Relaxed point defects in Nb2CO7 (P-1)

Each is one defect in a periodic cell, named by the atoms that it adds and removes. Nearby atoms may have rearranged, and its site needn't be the most stable one. Unless it was free, the lattice is the bulk crystal's, which may come from another functional.

C in place of one O atom (C9Nb16O55, charge +6), loosely relaxed in r2SCAN:
80
Lattice="5.8107 -8.3369 0.2018 -7.7791 -0.2078 7.8799 -7.7933 0.1559 -7.8936" pbc="T T T"
Nb -3.116 -6.825 -7.496
O -6.889 -1.232 -6.011
O -2.882 -6.933 -5.693
Nb -6.869 -1.32 -4.052
O -2.883 -3.185 -4.043
O -8.836 -0.669 -3.966
O -4.889 -0.684 -4.009
O -3.999 -5.123 -3.878
C -2.901 -4.442 -3.874
O -7.932 -3.131 -3.868
O -5.766 -3.108 -3.942
O -1.027 -7.582 -3.674
O -4.966 -7.46 -3.665
Nb 0.857 -6.964 -3.716
O -1.835 -5.146 -3.711
C -6.836 -3.793 -3.74
Nb -2.962 -6.922 -3.635
O -6.804 -5.025 -3.369
O -10.807 -1.278 -1.991
O -6.832 -1.332 -2.04
O -2.925 -1.342 -2.002
O 0.812 -6.866 -1.75
O -2.973 -6.893 -1.715
O -7.732 -7.063 -1.438
O 0.004 -3.281 -0.281
Nb -10.708 -1.388 -0.203
Nb -6.819 -1.416 -0.21
Nb -2.888 -1.354 -0.205
O -10.558 -3.325 -0.108
O -5.643 -3.137 -0.076
O -8.818 -0.765 -0.051
C -10.633 -4.585 0.05
C -6.694 -3.871 -0.003
C 1.105 -3.938 -0.041
O -7.819 -3.255 -0.044
O -2.756 -3.272 0.032
Nb 0.976 -1.517 0.021
O -4.838 -0.764 -0.039
O -12.754 -0.74 0.027
O -0.925 -0.705 -0.007
Nb 0.868 -7.072 0.088
O -6.607 -5.139 0.114
O -4.919 -7.543 0.231
O 2.825 -7.534 0.213
Nb -2.904 -7.001 0.17
C -2.792 -4.525 0.246
O -0.999 -7.676 0.276
O -1.732 -5.258 0.289
O 1.117 -5.128 0.341
Nb -6.718 -7.038 0.362
O -3.898 -5.171 0.374
O -9.66 -5.315 0.468
O -10.74 -1.408 1.914
O -6.883 -1.43 1.942
O -2.946 -1.39 1.941
O -7.185 -7.031 2.139
O 0.811 -6.928 2.239
O -2.945 -7.042 2.251
Nb -10.72 -1.456 3.722
Nb -6.845 -1.51 3.721
Nb -2.967 -1.43 3.745
O -5.737 -3.265 3.932
O -4.899 -0.814 3.9
Nb -3.059 -7.063 4.04
Nb 0.999 -7.068 3.994
O -2.954 -3.358 4.008
O -8.809 -0.803 3.952
O -1.884 -5.325 4.144
O -6.82 -5.223 4.145
C -6.814 -3.954 4.099
O -5.001 -7.641 4.165
C -2.947 -4.605 4.246
O -7.891 -3.245 4.197
O -1 -7.707 4.512
O -4.021 -5.274 4.527
C -1.053 -7.852 5.986
O -6.827 -0.882 6.007
O -2.24 -7.284 6.331
O -3.939 -5.385 7.696
O -5.617 -3.397 7.768

C in place of one O atom (C9Nb16O55, charge -2), loosely relaxed in r2SCAN:
80
Lattice="5.8107 -8.3369 0.2018 -7.7791 -0.2078 7.8799 -7.7933 0.1559 -7.8936" pbc="T T T"
Nb -2.999 -6.883 -7.398
O -3.979 -4.928 -7.376
O -6.831 -1.406 -6.068
O -3.008 -6.887 -5.583
Nb -6.877 -1.29 -4.268
O -2.959 -3.219 -4.194
O -5.794 -3.107 -4.004
O -8.841 -0.673 -3.974
O -4.9 -0.699 -3.983
O -7.955 -3.094 -3.949
O -1.032 -7.558 -3.811
C -2.962 -4.436 -3.821
C -6.872 -3.765 -3.757
O -4.987 -7.498 -3.663
O -1.883 -5.125 -3.703
Nb -6.925 -6.945 -3.553
O -4.044 -5.097 -3.607
Nb -2.987 -6.942 -3.467
Nb 0.849 -6.996 -3.355
O -6.869 -4.936 -3.269
O -10.811 -1.463 -2.081
O -2.935 -1.472 -2.085
O -6.851 -1.306 -2.125
O -7.004 -7.043 -1.744
O -2.871 -6.955 -1.661
O 0.538 -7.004 -1.582
O -5.707 -3.377 -0.479
C 1.247 -3.771 -0.392
O 1.398 -5.022 -0.347
O -7.868 -3.311 -0.264
O 0.099 -3.176 -0.345
Nb -6.76 -1.511 -0.336
Nb -10.677 -1.348 -0.262
Nb -2.986 -1.196 -0.251
C -6.782 -3.996 -0.192
O -8.812 -0.846 -0.111
O -0.932 -0.745 -0.073
O -2.605 -3.206 0.049
O -4.86 -1.096 -0.023
O -12.602 -0.783 0.026
O -10.576 -3.286 0.055
O -4.909 -7.578 0.163
O 2.909 -7.589 0.169
O -6.777 -5.186 0.24
O -8.741 -7.651 0.345
O -9.601 -5.28 0.342
C -10.648 -4.542 0.31
C -2.554 -4.448 0.311
O -3.675 -5.132 0.364
O -1.033 -7.915 0.454
Nb -6.823 -7.116 0.521
Nb -2.882 -7.069 0.507
Nb 0.154 -6.363 0.545
C -1.414 -5.261 0.514
O -6.922 -1.746 1.838
O -10.731 -1.366 1.917
O -2.857 -1.361 1.887
O -3.132 -7.139 2.309
O -6.794 -6.977 2.329
O 0.748 -6.487 2.333
Nb -6.87 -1.477 3.627
O -2.971 -3.381 3.721
Nb -10.746 -1.428 3.737
Nb -2.966 -1.386 3.678
O -4.892 -0.843 3.715
O -5.777 -3.297 3.947
O -8.831 -0.852 3.91
O -1.034 -7.742 4.05
C -2.968 -4.62 4.016
O -1.888 -5.314 4.065
C -6.854 -3.968 4.15
O -7.938 -3.283 4.068
O -4.044 -5.282 4.247
O -4.993 -7.7 4.411
Nb -2.978 -7.121 4.419
O -6.851 -5.209 4.444
O -6.762 -1.352 5.739
O -2.844 -7.036 6.221
O -5.522 -3.192 7.391
Nb -6.773 -1.48 7.541

C in place of one O atom (C9Nb16O55, charge +3, atomic moments summing to 0.9 μB), loosely relaxed in r2SCAN:
80
Lattice="5.8107 -8.3369 0.2018 -7.7791 -0.2078 7.8799 -7.7933 0.1559 -7.8936" pbc="T T T"
Nb -6.819 -1.238 -7.816
Nb -2.976 -6.899 -7.495
O -6.907 -1.298 -5.958
O -2.985 -6.914 -5.671
O -2.952 -3.179 -4.105
Nb -6.88 -1.277 -3.974
O -4.899 -0.668 -4.017
C -2.964 -4.427 -3.878
O -5.796 -3.1 -3.879
O -8.853 -0.657 -3.928
O -4.058 -5.108 -3.81
O -7.96 -3.096 -3.805
O -1.041 -7.546 -3.748
O -1.89 -5.122 -3.739
C -6.874 -3.775 -3.688
O -5.016 -7.485 -3.558
Nb -3.007 -6.916 -3.609
Nb 0.87 -6.933 -3.629
O -6.872 -5.012 -3.336
O -10.798 -1.429 -1.986
O -2.97 -1.436 -2.004
O -6.815 -1.247 -2.012
O -2.903 -6.895 -1.701
O 0.786 -6.938 -1.723
O -7.7 -7.124 -1.59
O -0.007 -3.181 -0.394
C -6.685 -3.893 -0.171
C 1.088 -3.841 -0.174
O -7.804 -3.263 -0.232
O -5.636 -3.146 -0.202
Nb -10.711 -1.399 -0.183
Nb -2.913 -1.343 -0.198
O -11.608 -5.272 -0.14
O -6.617 -5.157 -0.065
Nb -6.806 -1.395 -0.148
O -10.488 -3.351 0.048
O -8.814 -0.781 -0.032
O -4.842 -0.763 0.042
O -0.982 -0.761 0.001
O -4.96 -7.579 0.126
O 2.879 -7.567 0.101
O 1.096 -5.061 0.147
C -10.518 -4.623 0.117
O -2.775 -3.266 0.121
O -12.682 -0.767 0.063
Nb -2.915 -7.023 0.213
Nb 0.931 -7.035 0.187
O -3.926 -5.175 0.276
C -2.817 -4.527 0.271
O -0.987 -7.663 0.361
Nb -6.804 -7.067 0.355
O -1.759 -5.254 0.393
O -9.514 -5.357 0.468
O -6.901 -1.672 1.904
O -10.732 -1.376 1.928
O -2.934 -1.347 1.955
O -3.156 -7.019 2.22
O -7.008 -6.904 2.167
O 1.024 -6.809 2.225
Nb -6.86 -1.467 3.705
Nb -10.741 -1.42 3.742
Nb -2.979 -1.404 3.761
O -1.016 -7.726 3.873
O -2.966 -3.369 3.907
O -8.821 -0.825 3.936
O -4.902 -0.826 3.877
Nb -2.984 -7.093 4.032
Nb 0.884 -7.073 4.015
O -1.847 -5.307 3.989
O -5.755 -3.225 4.092
C -2.91 -4.608 4.184
C -6.84 -3.908 4.235
O -4.965 -7.666 4.268
O -6.844 -5.174 4.313
O -7.918 -3.201 4.272
O -3.932 -5.294 4.588
O -6.834 -0.94 5.929
O -2.22 -7.319 6.231
C -1.062 -7.969 6.51
O -5.623 -3.32 7.678

C in place of one O atom (C9Nb16O55, charge +1, atomic moments summing to 0.7 μB), loosely relaxed in r2SCAN:
80
Lattice="5.8107 -8.3369 0.2018 -7.7791 -0.2078 7.8799 -7.7933 0.1559 -7.8936" pbc="T T T"
Nb -3.009 -6.902 -7.556
O -4.106 -5.08 -7.508
O -6.884 -1.272 -5.992
O -3.008 -7.093 -5.676
O -1.792 -5.072 -4.345
C -2.868 -4.377 -4.264
O -2.861 -3.102 -4.306
Nb -6.765 -1.244 -4.194
O -3.956 -5.047 -4.114
O -7.845 -3.075 -3.994
O -5.678 -3.057 -3.995
O -4.792 -0.635 -4.036
C -6.756 -3.744 -3.87
O -8.734 -0.604 -3.864
Nb -2.871 -6.85 -3.804
O -0.941 -7.489 -3.691
O -4.836 -7.459 -3.565
O -6.744 -4.993 -3.597
Nb 0.99 -6.916 -3.452
Nb -6.785 -6.958 -3.441
O -6.745 -1.37 -2.059
O -2.986 -1.38 -2.091
O -2.642 -6.053 -1.98
O -10.765 -1.478 -2.048
O -6.829 -6.957 -1.632
O 0.917 -6.947 -1.643
C -2.787 -5.747 -0.757
Nb -6.833 -1.444 -0.263
Nb -2.951 -1.393 -0.281
O -3.058 -3.361 -0.224
Nb -10.759 -1.41 -0.244
O -8.813 -0.825 -0.156
O -1.034 -0.774 -0.172
O -5.776 -3.28 -0.096
O -7.946 -3.236 -0.1
O -0.254 -3.199 -0.102
C -3.234 -4.603 0.011
C -6.875 -3.937 0.037
O 1.913 -3.268 0.018
O -12.645 -0.877 0.038
O -4.862 -0.862 0.028
C 0.802 -3.911 0.084
O -10.812 -3.332 0.124
O -4.927 -7.603 0.217
O 2.828 -7.636 0.206
O -8.793 -7.712 0.267
O -1.024 -7.672 0.259
O -6.887 -5.17 0.322
C -10.803 -4.595 0.322
O -9.717 -5.263 0.45
O 0.731 -5.152 0.351
Nb -6.898 -7.142 0.49
Nb 0.901 -7.131 0.493
Nb -3.008 -7.229 0.681
O -3.782 -5.064 1.061
O -6.894 -1.434 1.896
O -2.776 -1.425 1.888
O -10.53 -1.236 1.876
O -6.831 -7.02 2.288
O 0.962 -7.032 2.296
O -2.661 -6.945 2.442
Nb -6.764 -1.421 3.699
Nb -2.84 -1.373 3.697
Nb -10.626 -1.349 3.68
O -5.708 -3.27 3.78
O -2.831 -3.332 3.834
O -4.76 -0.839 3.856
C -6.787 -3.918 4.027
O -7.865 -3.221 4.015
O -8.731 -0.795 4.023
O -4.855 -7.608 4.237
C -2.841 -4.553 4.191
O -0.9 -7.71 4.298
O -6.796 -5.162 4.32
O -3.933 -5.224 4.304
Nb -2.874 -7.05 4.426
O -1.767 -5.225 4.402
O -6.691 -1.592 5.846
O -2.871 -7.027 6.278
Nb -6.858 -1.618 7.637

C in place of one O atom (C9Nb16O55, charge +5, atomic moments summing to 0.7 μB), loosely relaxed in r2SCAN:
80
Lattice="5.8107 -8.3369 0.2018 -7.7791 -0.2078 7.8799 -7.7933 0.1559 -7.8936" pbc="T T T"
Nb -6.818 -1.303 -7.74
Nb -3.046 -6.863 -7.431
O -6.936 -1.38 -5.92
O -3.108 -6.902 -5.637
O -2.965 -3.183 -4.121
O -4.914 -0.67 -4.011
C -2.976 -4.428 -3.874
Nb -6.894 -1.288 -3.914
O -8.861 -0.644 -3.902
O -1.051 -7.547 -3.802
O -1.902 -5.134 -3.796
O -5.821 -3.111 -3.846
Nb 0.86 -6.934 -3.674
O -4.068 -5.103 -3.726
O -7.983 -3.089 -3.705
Nb -3.017 -6.905 -3.566
C -6.9 -3.783 -3.646
O -5.03 -7.471 -3.542
O -6.899 -5.037 -3.348
O -2.965 -1.454 -2.002
O -10.819 -1.411 -1.978
O -6.8 -1.195 -1.987
O 0.666 -6.995 -1.745
O -2.841 -6.89 -1.683
O -7.747 -7.095 -1.544
O 0.036 -3.219 -0.396
O -7.77 -3.282 -0.291
C -6.651 -3.905 -0.211
C 1.136 -3.877 -0.179
O -5.607 -3.151 -0.205
Nb -10.701 -1.414 -0.189
Nb -2.893 -1.364 -0.205
O -11.608 -5.246 -0.148
O -6.568 -5.174 -0.119
Nb -6.788 -1.422 -0.132
O 2.844 -7.553 0.048
O -8.803 -0.779 -0.039
O -4.832 -0.779 0.038
O -0.956 -0.72 -0.007
O -4.916 -7.566 0.11
Nb 0.921 -7.066 0.103
O 1.151 -5.111 0.064
C -10.505 -4.617 0.117
O -10.438 -3.345 0.055
O -2.713 -3.273 0.145
O -12.722 -0.718 0.054
Nb -2.874 -7.024 0.224
O -3.877 -5.182 0.256
C -2.766 -4.536 0.281
O -0.972 -7.694 0.446
Nb -6.714 -7.042 0.369
O -1.716 -5.273 0.423
O -9.525 -5.379 0.482
O -6.93 -1.718 1.905
O -10.76 -1.337 1.93
O -2.915 -1.313 1.955
O -3.225 -7.008 2.21
O -6.969 -6.902 2.174
O 1.082 -6.77 2.164
Nb -6.871 -1.481 3.691
Nb -10.754 -1.436 3.739
Nb -2.992 -1.409 3.758
O -4.914 -0.813 3.845
O -1.016 -7.707 3.878
Nb 0.908 -7.061 3.924
O -2.982 -3.361 3.909
O -8.836 -0.801 3.933
Nb -3.013 -7.072 4.005
O -1.872 -5.311 3.961
O -5.773 -3.225 4.139
C -2.928 -4.6 4.176
O -5 -7.646 4.288
O -6.858 -5.187 4.346
C -6.856 -3.91 4.278
O -7.93 -3.198 4.316
O -3.946 -5.288 4.587
O -6.834 -0.869 5.954
C -1.065 -7.911 6.246
O -2.202 -7.292 6.216
O -5.587 -3.335 7.749

C in place of one O atom (C9Nb16O55, charge -1, atomic moments summing to 0.6 μB), loosely relaxed in r2SCAN:
80
Lattice="5.8107 -8.3369 0.2018 -7.7791 -0.2078 7.8799 -7.7933 0.1559 -7.8936" pbc="T T T"
Nb -3.021 -6.861 -7.386
O -4.008 -4.918 -7.327
O -6.846 -1.363 -6.066
O -3 -6.899 -5.572
Nb -6.864 -1.284 -4.263
O -2.955 -3.208 -4.187
O -7.951 -3.104 -4.022
O -5.786 -3.111 -4.046
O -4.89 -0.697 -3.995
C -6.867 -3.776 -3.853
O -8.833 -0.666 -3.948
O -1.025 -7.554 -3.752
C -2.959 -4.434 -3.845
O -4.974 -7.503 -3.668
O -1.879 -5.123 -3.742
O -4.042 -5.095 -3.64
Nb -6.908 -6.979 -3.503
Nb -2.979 -6.931 -3.462
O -6.869 -4.984 -3.45
Nb 0.874 -7.001 -3.369
O -10.829 -1.45 -2.085
O -6.849 -1.371 -2.131
O -2.957 -1.428 -2.079
O -6.962 -7.025 -1.712
O 0.635 -7.053 -1.571
O -2.892 -6.845 -1.643
O 1.37 -5.006 -0.368
C 1.221 -3.75 -0.379
O -5.713 -3.4 -0.449
O 0.07 -3.17 -0.336
Nb -6.778 -1.532 -0.338
Nb -10.703 -1.357 -0.27
Nb -3.011 -1.164 -0.252
O -7.878 -3.319 -0.208
C -6.792 -4.006 -0.147
O -8.83 -0.853 -0.131
O -0.961 -0.716 -0.078
O -10.611 -3.285 0.048
O -2.592 -3.224 -0.033
O -4.881 -1.09 -0.003
O -12.617 -0.769 0.028
O -4.91 -7.564 0.19
O 2.859 -7.558 0.2
O -1.055 -7.903 0.341
O -8.755 -7.626 0.335
O -9.635 -5.275 0.324
O -6.792 -5.197 0.287
C -10.682 -4.536 0.319
C -2.551 -4.416 0.358
Nb -2.913 -7.093 0.484
Nb 0.267 -6.46 0.477
C -1.383 -5.256 0.527
Nb -6.842 -7.119 0.558
O -3.635 -5.088 0.609
O -6.925 -1.694 1.839
O -10.717 -1.357 1.907
O -2.842 -1.401 1.875
O 0.766 -6.633 2.215
O -3.005 -7.157 2.289
O -6.814 -6.982 2.36
Nb -6.862 -1.481 3.632
O -2.972 -3.381 3.736
Nb -10.733 -1.429 3.724
Nb -2.949 -1.395 3.672
O -4.877 -0.852 3.728
O -5.781 -3.306 3.942
O -8.818 -0.848 3.92
C -2.968 -4.623 4.014
O -1.011 -7.734 4.088
O -1.882 -5.308 4.09
O -7.94 -3.282 4.064
O -4.045 -5.297 4.203
C -6.86 -3.971 4.153
O -4.975 -7.694 4.362
Nb -2.967 -7.117 4.431
O -6.861 -5.21 4.471
O -6.763 -1.352 5.751
O -2.881 -7.032 6.232
O -5.547 -3.176 7.436
Nb -6.798 -1.461 7.553
